Relaxed structures from a DFT study of ZrCl4 adsorbed on hydroxylated monoclinic HfO2(001), with 7.6 bridging OH per nm²

They can include metastable forms and reference structures, such as a clean host or a free molecule. Learned potentials proposed many of the starting structures, and made any amorphous part.

A slab (Cl4H16Hf32O72Zr), relaxed in r2SCAN+rVV10 with the first 36 atoms held:
125
Lattice="10.179 0 0 0 10.3684 0 0 0 32" pbc="T T F"
H 3.292 1.962 5
H 8.381 1.962 5.001
H 3.289 7.146 5
H 8.379 7.145 5
O 3.831 1.323 5.473
O 8.92 1.323 5.473
O 3.829 6.508 5.472
O 8.919 6.507 5.472
H 0.565 0.193 5.641
H 5.654 0.192 5.641
H 0.564 5.377 5.64
H 5.653 5.374 5.643
O 4.339 3.885 5.775
O 9.429 3.885 5.775
O 4.34 9.069 5.774
O 9.429 9.069 5.774
O 1.188 0.791 6.1
O 6.277 0.791 6.099
O 1.187 5.975 6.099
O 6.276 5.973 6.1
Hf 2.993 4.966 6.691
Hf 8.083 4.966 6.691
Hf 2.994 10.15 6.691
Hf 8.083 10.15 6.691
Hf 5.069 2.405 6.925
Hf 10.159 2.406 6.925
Hf 5.069 7.59 6.924
Hf 10.158 7.59 6.924
O 1.733 3.438 7.218
O 6.823 3.437 7.218
O 1.733 8.621 7.218
O 6.823 8.621 7.218
O 3.591 1.225 8.029
O 8.681 1.225 8.029
O 3.591 6.409 8.028
O 8.681 6.409 8.028
O 4.035 3.885 8.32
O 9.12 3.886 8.324
O 4.035 9.071 8.306
O 9.123 9.07 8.305
O 0.816 1.648 8.83
O 5.91 1.637 8.823
O 0.812 6.829 8.839
O 5.912 6.815 8.826
Hf 2.459 2.776 9.209
Hf 7.548 2.772 9.208
Hf 2.464 7.956 9.197
Hf 7.551 7.955 9.197
Hf 9.788 0.218 9.647
Hf 4.692 0.225 9.65
Hf 4.708 5.4 9.66
Hf 9.797 5.399 9.664
O 1.295 9.442 9.937
O 6.371 9.433 9.947
O 6.383 4.24 9.979
O 1.31 4.268 9.951
O 3.128 1.334 10.595
O 8.219 1.33 10.595
O 3.136 6.51 10.597
O 8.221 6.513 10.604
O 3.633 3.848 10.906
O 8.712 3.848 10.911
O 3.614 9.029 10.861
O 8.7 9.029 10.854
O 0.361 0.903 11.514
O 5.462 0.939 11.512
O 0.364 6.078 11.544
O 5.473 6.103 11.518
Hf 2.056 10.14 11.808
Hf 7.137 10.143 11.801
Hf 2.065 4.943 11.851
Hf 7.152 4.949 11.853
Hf 4.256 7.565 12.249
Hf 9.361 7.583 12.248
Hf 4.301 2.414 12.292
Hf 9.395 2.393 12.28
O 0.91 3.456 12.59
O 0.83 8.713 12.614
O 5.907 8.72 12.633
O 5.965 3.531 12.69
O 2.745 1.283 13.161
O 7.802 1.28 13.164
O 2.691 6.481 13.166
O 7.791 6.472 13.192
O 3.149 9.137 13.413
O 8.228 9.133 13.393
O 8.301 3.944 13.527
O 3.203 3.961 13.512
O 10.117 1.697 14.224
O 4.964 6.91 14.192
O 10.028 6.971 14.224
O 5.044 1.686 14.257
Hf 1.711 2.705 14.524
Hf 6.798 2.688 14.54
Hf 6.705 7.94 14.472
Hf 1.635 7.953 14.525
Hf 3.757 0.167 14.794
Hf 8.87 0.155 14.77
Hf 8.894 5.438 14.85
Hf 3.697 5.47 14.901
O 0.467 4.311 15.201
O 5.586 9.548 15.353
O 0.488 9.581 15.366
O 5.48 4.168 15.517
H 1.049 4.977 15.642
O 2.137 6.384 15.633
O 2.356 1.19 15.691
O 7.575 1.264 15.722
O 7.187 6.298 15.653
H 1.135 10.227 15.742
O 2.965 8.92 15.92
O 8.048 8.861 15.876
H 6.206 10.113 15.852
H 4.88 3.581 16.018
O 2.927 3.766 15.995
O 7.951 3.839 16.101
H 8.504 3.2 16.568
H 3.397 8.373 16.585
H 8.452 8.375 16.604
H 2.7 3.768 16.929
Cl 4.51 6.342 17.294
Zr 6.777 5.246 17.378
Cl 9.405 5.989 17.376
Cl 6.005 3.169 18.361
Cl 6.944 6.393 19.445

A slab (Cl4H16Hf32O72Zr), relaxed in r2SCAN+rVV10 with the first 36 atoms held:
125
Lattice="10.179 0 0 0 10.3684 0 0 0 32" pbc="T T F"
H 3.292 1.962 5
H 8.381 1.962 5.001
H 3.289 7.146 5
H 8.379 7.145 5
O 3.831 1.323 5.473
O 8.92 1.323 5.473
O 3.829 6.508 5.472
O 8.919 6.507 5.472
H 0.565 0.193 5.641
H 5.654 0.192 5.641
H 0.564 5.377 5.64
H 5.653 5.374 5.643
O 4.339 3.885 5.775
O 9.429 3.885 5.775
O 4.34 9.069 5.774
O 9.429 9.069 5.774
O 1.188 0.791 6.1
O 6.277 0.791 6.099
O 1.187 5.975 6.099
O 6.276 5.973 6.1
Hf 2.993 4.966 6.691
Hf 8.083 4.966 6.691
Hf 2.994 10.15 6.691
Hf 8.083 10.15 6.691
Hf 5.069 2.405 6.925
Hf 10.159 2.406 6.925
Hf 5.069 7.59 6.924
Hf 10.158 7.59 6.924
O 1.733 3.438 7.218
O 6.823 3.437 7.218
O 1.733 8.621 7.218
O 6.823 8.621 7.218
O 3.591 1.225 8.029
O 8.681 1.225 8.029
O 3.591 6.409 8.028
O 8.681 6.409 8.028
O 4.034 3.887 8.321
O 9.128 3.889 8.311
O 4.035 9.07 8.305
O 9.123 9.069 8.306
O 5.904 1.647 8.831
O 0.81 1.654 8.843
O 0.809 6.839 8.842
O 5.899 6.831 8.84
Hf 2.458 2.78 9.209
Hf 7.552 2.776 9.2
Hf 2.466 7.954 9.199
Hf 7.553 7.953 9.198
Hf 4.7 0.217 9.646
Hf 9.785 0.213 9.649
Hf 4.703 5.4 9.664
Hf 9.798 5.4 9.656
O 1.325 4.295 9.933
O 6.399 4.272 9.936
O 1.3 9.444 9.933
O 6.388 9.445 9.932
O 3.127 1.33 10.597
O 8.219 1.332 10.592
O 3.124 6.514 10.618
O 8.225 6.51 10.6
O 3.627 3.85 10.907
O 8.726 3.841 10.87
O 3.62 9.023 10.861
O 8.704 9.018 10.866
O 0.344 0.867 11.527
O 5.447 0.896 11.516
O 5.449 6.076 11.543
O 0.359 6.065 11.559
Hf 2.062 4.945 11.847
Hf 7.157 4.943 11.827
Hf 2.06 10.144 11.797
Hf 7.139 10.126 11.809
Hf 4.301 2.392 12.273
Hf 9.389 2.398 12.25
Hf 4.275 7.577 12.265
Hf 9.347 7.57 12.266
O 0.965 3.383 12.509
O 5.987 3.465 12.572
O 0.847 8.697 12.618
O 5.93 8.691 12.607
O 2.714 1.27 13.172
O 7.823 1.273 13.153
O 2.692 6.461 13.231
O 7.786 6.468 13.172
O 8.288 3.955 13.438
O 3.159 9.138 13.413
O 8.242 9.133 13.422
O 3.222 3.947 13.545
O 5.029 1.716 14.21
O 10.111 1.725 14.242
O 4.956 6.951 14.236
O 10.035 6.995 14.258
Hf 1.673 2.722 14.5
Hf 6.807 2.708 14.491
Hf 1.617 7.992 14.473
Hf 6.739 7.952 14.551
Hf 3.775 0.204 14.777
Hf 8.83 0.19 14.788
Hf 8.793 5.434 14.85
Hf 3.813 5.427 14.856
O 0.504 4.41 14.953
O 5.558 4.311 15.206
H 1.077 5.151 15.24
O 0.491 9.608 15.343
O 5.586 9.605 15.328
O 7.434 1.212 15.69
O 2.497 1.353 15.738
H 6.141 4.924 15.707
O 2.145 6.37 15.728
O 7.311 6.435 15.678
H 6.224 10.25 15.717
H 1.119 10.221 15.771
O 8.04 3.762 15.9
O 2.947 8.931 15.867
O 8.053 8.969 15.953
O 2.737 3.992 16.215
H 8.515 8.372 16.55
H 3.198 3.281 16.682
H 8.057 3.575 16.841
H 2.906 8.778 16.821
Cl 9.775 5.934 17.418
Cl 4.571 6.093 17.392
Zr 2.092 5.724 17.682
Cl 2.082 7.784 18.886
Cl 2.077 3.952 19.257

A slab (Cl4H16Hf32O72Zr), relaxed in r2SCAN+rVV10 with the first 36 atoms held:
125
Lattice="10.179 0 0 0 10.3684 0 0 0 32" pbc="T T F"
H 3.292 1.962 5
H 8.381 1.962 5.001
H 3.289 7.146 5
H 8.379 7.145 5
O 3.831 1.323 5.473
O 8.92 1.323 5.473
O 3.829 6.508 5.472
O 8.919 6.507 5.472
H 0.565 0.193 5.641
H 5.654 0.192 5.641
H 0.564 5.377 5.64
H 5.653 5.374 5.643
O 4.339 3.885 5.775
O 9.429 3.885 5.775
O 4.34 9.069 5.774
O 9.429 9.069 5.774
O 1.188 0.791 6.1
O 6.277 0.791 6.099
O 1.187 5.975 6.099
O 6.276 5.973 6.1
Hf 2.993 4.966 6.691
Hf 8.083 4.966 6.691
Hf 2.994 10.15 6.691
Hf 8.083 10.15 6.691
Hf 5.069 2.405 6.925
Hf 10.159 2.406 6.925
Hf 5.069 7.59 6.924
Hf 10.158 7.59 6.924
O 1.733 3.438 7.218
O 6.823 3.437 7.218
O 1.733 8.621 7.218
O 6.823 8.621 7.218
O 3.591 1.225 8.029
O 8.681 1.225 8.029
O 3.591 6.409 8.028
O 8.681 6.409 8.028
O 4.034 3.885 8.307
O 9.125 3.886 8.306
O 4.038 9.074 8.31
O 9.123 9.071 8.32
O 0.81 1.647 8.841
O 5.899 1.654 8.842
O 0.815 6.832 8.831
O 5.899 6.839 8.843
Hf 2.464 2.769 9.199
Hf 7.556 2.77 9.2
Hf 2.462 7.96 9.199
Hf 7.547 7.964 9.209
Hf 4.696 5.398 9.649
Hf 9.79 5.402 9.645
Hf 4.709 0.215 9.656
Hf 9.793 0.216 9.665
O 1.3 4.262 9.933
O 6.39 4.261 9.934
O 1.31 9.457 9.936
O 6.415 9.479 9.933
O 3.137 1.327 10.601
O 8.214 1.33 10.619
O 3.13 6.516 10.592
O 8.217 6.515 10.597
O 3.615 3.834 10.866
O 8.71 3.839 10.861
O 3.637 9.025 10.87
O 8.718 9.034 10.907
O 0.36 0.893 11.543
O 0.359 6.082 11.516
O 5.434 6.052 11.527
O 5.449 0.881 11.56
Hf 2.051 4.943 11.809
Hf 7.15 4.96 11.797
Hf 2.068 10.128 11.827
Hf 7.152 10.13 11.847
Hf 4.259 2.386 12.267
Hf 9.365 2.394 12.265
Hf 4.301 7.583 12.25
Hf 9.392 7.576 12.273
O 6.055 8.569 12.51
O 0.842 3.508 12.608
O 5.938 3.513 12.618
O 0.898 8.651 12.573
O 2.697 1.284 13.173
O 7.783 1.278 13.231
O 2.735 6.458 13.154
O 7.805 6.455 13.172
O 3.153 3.95 13.422
O 8.25 3.955 13.413
O 3.2 9.14 13.439
O 8.313 9.132 13.546
O 10.048 1.768 14.236
O 5.023 6.91 14.242
O 10.12 6.901 14.21
O 4.947 1.812 14.258
Hf 6.708 2.808 14.474
Hf 1.718 7.893 14.491
Hf 6.763 7.907 14.501
Hf 1.651 2.769 14.551
Hf 3.742 5.375 14.789
Hf 8.866 5.388 14.777
Hf 8.905 0.244 14.856
Hf 3.705 0.251 14.851
O 5.595 9.595 14.955
O 0.469 9.494 15.208
H 6.168 10.335 15.243
O 0.498 4.422 15.329
O 5.582 4.425 15.343
O 7.236 1.187 15.727
O 2.223 1.252 15.679
H 1.136 5.067 15.718
O 2.346 6.398 15.691
O 7.588 6.539 15.739
H 1.052 10.107 15.71
H 6.21 5.038 15.771
O 8.038 3.747 15.867
O 2.951 8.948 15.902
O 2.965 3.785 15.953
O 7.829 9.179 16.218
H 3.425 3.19 16.552
H 8.29 8.468 16.685
H 7.999 3.592 16.821
H 2.971 8.757 16.841
Cl 4.689 0.751 17.42
Cl 9.662 0.914 17.391
Zr 7.185 0.543 17.682
Cl 7.174 2.607 18.879
Cl 7.175 9.144 19.262
